Relaxed point defects in Ta3GaSi5 (C2)

Each is one defect in a periodic cell, named by the atoms that it adds and removes. Nearby atoms may have rearranged, and its site needn't be the most stable one. Unless it was free, the lattice is the bulk crystal's, which may come from another functional.

One Ta vacancy (Ga8Si40Ta23), relaxed in r2SCAN:
71
Lattice="-0.0066 8.3239 -6.6205 -9.5954 0 6.594 19.1908 16.6479 -13.188" pbc="T T T"
Ta 18.026 22.877 -17.582
Si 15.629 20.155 -15.392
Si 13.107 21.454 -15.419
Si 13.233 24.288 -15.392
Ta 11.988 16.673 -13.194
Ta 16.785 16.685 -13.184
Ga 14.389 18.032 -13.199
Si 11.991 19.48 -13.207
Ga 11.999 22.188 -13.197
Ta 13.194 14.555 -10.985
Si 10.737 15.971 -11.022
Si 15.547 15.964 -11.01
Si 8.465 17.286 -11.022
Si 13.265 17.291 -10.992
Ta 10.848 18.73 -10.958
Si 8.346 20.164 -11.041
Ta 8.419 14.587 -10.93
Ta 5.952 14.559 -8.864
Ta 3.542 18.723 -8.866
Ta 8.337 18.711 -8.879
Si 6.04 11.833 -8.788
Si 10.838 11.84 -8.768
Si 3.503 13.119 -8.813
Si 8.314 13.108 -8.808
Ta 10.753 14.553 -8.821
Si 3.619 15.983 -8.788
Si 8.43 15.988 -8.766
Si 5.917 17.28 -8.811
Si 10.706 17.303 -8.792
Ta 7.197 8.349 -6.615
Ta 2.399 8.361 -6.624
Ga 4.795 9.708 -6.609
Ga 9.595 9.705 -6.594
Si 2.404 11.13 -6.595
Si 7.193 11.156 -6.602
Ta 4.756 12.523 -6.603
Ta 9.595 12.532 -6.594
Ga 2.25 13.792 -6.613
Ga 7.185 13.864 -6.611
Si 4.776 15.301 -6.613
Si 9.595 15.335 -6.594
Si -1.113 11.849 -4.526
Ta 3.637 6.236 -4.351
Si 1.159 7.664 -4.448
Si 5.97 7.659 -4.427
Si -1.117 8.979 -4.422
Si 3.672 8.956 -4.404
Si 3.555 11.831 -4.416
Si 1.12 13.102 -4.414
Si 6.077 13.13 -4.39
Ta 1.252 10.387 -4.336
Ta 6.046 10.399 -4.349
Ta 1.17 6.263 -2.285
Ta -6.077 10.392 -2.261
Ta -1.259 10.406 -2.256
Si -1.126 4.778 -2.207
Ta -3.605 6.231 -2.229
Si -1.149 7.647 -2.192
Si -3.676 8.967 -2.223
Si 1.124 8.962 -2.192
Si 1.106 3.525 -2.095
Ga 0 1.517 0
Si -2.41 2.806 -0.025
Ta -4.763 4.199 -0.018
Ga -2.257 5.468 -0.007
Si -4.783 6.977 -0.007
Si 0 7.005 0
Ta -3.525 2.068 2.234
Si -6.047 3.509 2.167
Si -8.321 4.784 2.188
Si -3.51 4.795 2.192

One Ga vacancy (Ga7Si40Ta24), relaxed in r2SCAN:
71
Lattice="-0.0066 8.3239 -6.6205 -9.5954 0 6.594 19.1908 16.6479 -13.188" pbc="T T T"
Ta 18.06 22.855 -17.56
Si 15.65 20.13 -15.363
Si 13.132 21.431 -15.414
Si 13.218 24.304 -15.393
Ta 12.005 16.686 -13.201
Ta 16.807 16.697 -13.194
Ga 9.604 18.027 -13.212
Ga 14.414 18.037 -13.202
Si 12.006 19.482 -13.21
Ta 9.604 20.859 -13.212
Ga 11.999 22.197 -13.206
Si 9.604 23.713 -13.212
Ta 8.47 14.544 -10.965
Ta 13.268 14.547 -10.956
Si 10.782 15.991 -10.994
Si 15.592 15.98 -11.004
Si 8.485 17.274 -11.005
Si 13.284 17.275 -10.99
Ta 10.87 18.702 -10.967
Si 8.387 20.125 -11.016
Ta 5.955 14.541 -8.85
Ta 3.542 18.702 -8.866
Si 6.039 11.814 -8.788
Si 10.827 11.801 -8.787
Si 3.528 13.109 -8.816
Si 8.33 13.106 -8.81
Ta 10.75 14.532 -8.837
Si 3.633 15.97 -8.794
Si 8.466 15.998 -8.753
Si 5.928 17.264 -8.816
Si 10.704 17.305 -8.751
Ta 8.351 18.693 -8.84
Ta 2.407 8.373 -6.609
Ta 7.21 8.362 -6.602
Ga 4.8 9.713 -6.602
Si 2.317 11.094 -6.631
Si 7.208 11.158 -6.593
Ta 0.009 12.542 -6.618
Ta 4.804 12.525 -6.608
Ga 2.408 13.857 -6.611
Ga 7.215 13.873 -6.597
Si 0.008 15.321 -6.618
Si 4.822 15.331 -6.601
Si 1.152 7.674 -4.456
Si -1.085 8.982 -4.459
Ta 3.664 6.217 -4.359
Si 5.986 7.646 -4.415
Si 3.69 8.939 -4.393
Ta 1.268 10.368 -4.369
Si -1.178 11.772 -4.448
Si 3.564 11.806 -4.44
Si 1.292 13.108 -4.405
Si 6.083 13.107 -4.389
Ta 6.076 10.378 -4.343
Ta -3.649 6.222 -2.253
Ta -6.045 10.388 -2.267
Si 1.202 3.449 -2.166
Si -1.268 4.784 -2.209
Ta 1.149 6.219 -2.244
Si -1.163 7.667 -2.215
Si 1.133 8.949 -2.204
Si -3.665 8.95 -2.219
Ta -1.251 10.378 -2.242
Si -2.293 2.77 0.016
Ta -4.781 4.201 -0.007
Ga -2.385 5.533 -0.003
Si -4.799 7.007 -0.014
Ta -3.527 2.064 2.246
Si -6.016 3.49 2.173
Si -8.306 4.782 2.195
Si -3.504 4.785 2.201

One Si vacancy (Ga8Si39Ta24), relaxed in r2SCAN:
71
Lattice="-0.0066 8.3239 -6.6205 -9.5954 0 6.594 19.1908 16.6479 -13.188" pbc="T T T"
Ta 18.042 22.889 -17.555
Si 15.626 20.16 -15.384
Si 13.124 21.427 -15.438
Si 13.234 24.299 -15.403
Ta 11.983 16.666 -13.188
Ta 16.776 16.675 -13.208
Ga 14.384 18.02 -13.202
Si 11.995 19.455 -13.218
Ga 11.994 22.168 -13.211
Si 9.596 23.648 -13.198
Ta 13.237 14.545 -10.968
Ta 8.417 14.571 -10.971
Si 10.749 15.978 -11.019
Si 15.559 15.984 -11.006
Si 8.464 17.283 -11
Si 13.267 17.273 -10.988
Ta 10.838 18.72 -10.966
Si 8.355 20.156 -11.037
Ta 5.953 14.555 -8.857
Si 5.882 17.281 -8.863
Ta 3.572 18.716 -8.859
Ta 8.338 18.72 -8.852
Si 6.022 11.817 -8.791
Si 10.845 11.832 -8.776
Si 3.527 13.122 -8.813
Si 8.325 13.129 -8.811
Ta 10.765 14.572 -8.827
Si 3.613 16.005 -8.816
Si 8.429 15.982 -8.783
Si 10.727 17.292 -8.809
Ta 7.186 8.363 -6.582
Ga 9.601 9.69 -6.607
Si 2.404 11.094 -6.589
Si 7.195 11.155 -6.616
Ta -0.008 12.508 -6.611
Ta 4.792 12.519 -6.602
Ta 9.595 12.509 -6.601
Ga 2.39 13.855 -6.616
Ga 7.197 13.867 -6.594
Si -0.003 15.315 -6.616
Si 4.778 15.321 -6.633
Ga 4.744 9.683 -6.535
Ta 3.625 6.201 -4.359
Si 1.278 7.717 -4.418
Si 5.928 7.678 -4.411
Si -1.135 8.95 -4.422
Ta 1.167 10.436 -4.37
Ta 6.097 10.433 -4.353
Si 3.573 11.689 -4.448
Si -1.251 11.835 -4.438
Si 1.274 13.126 -4.403
Si 6.06 13.127 -4.385
Ta -6.048 10.391 -2.266
Ta -1.23 10.406 -2.268
Si 1.241 3.499 -2.179
Si -1.266 4.802 -2.208
Ta -3.639 6.245 -2.245
Ta 1.148 6.237 -2.249
Si -1.169 7.67 -2.187
Si -3.68 8.979 -2.202
Si 1.196 8.97 -2.236
Ta -7.218 8.32 -0.07
Ga -0.011 1.371 -0.006
Si -2.407 2.824 -0.009
Ta -4.804 4.185 -0.019
Ga -2.407 5.542 -0.002
Si -4.827 7.028 0.028
Ta -3.557 2.072 2.237
Si -6.04 3.509 2.174
Si -8.331 4.81 2.182
Si -3.541 4.802 2.199
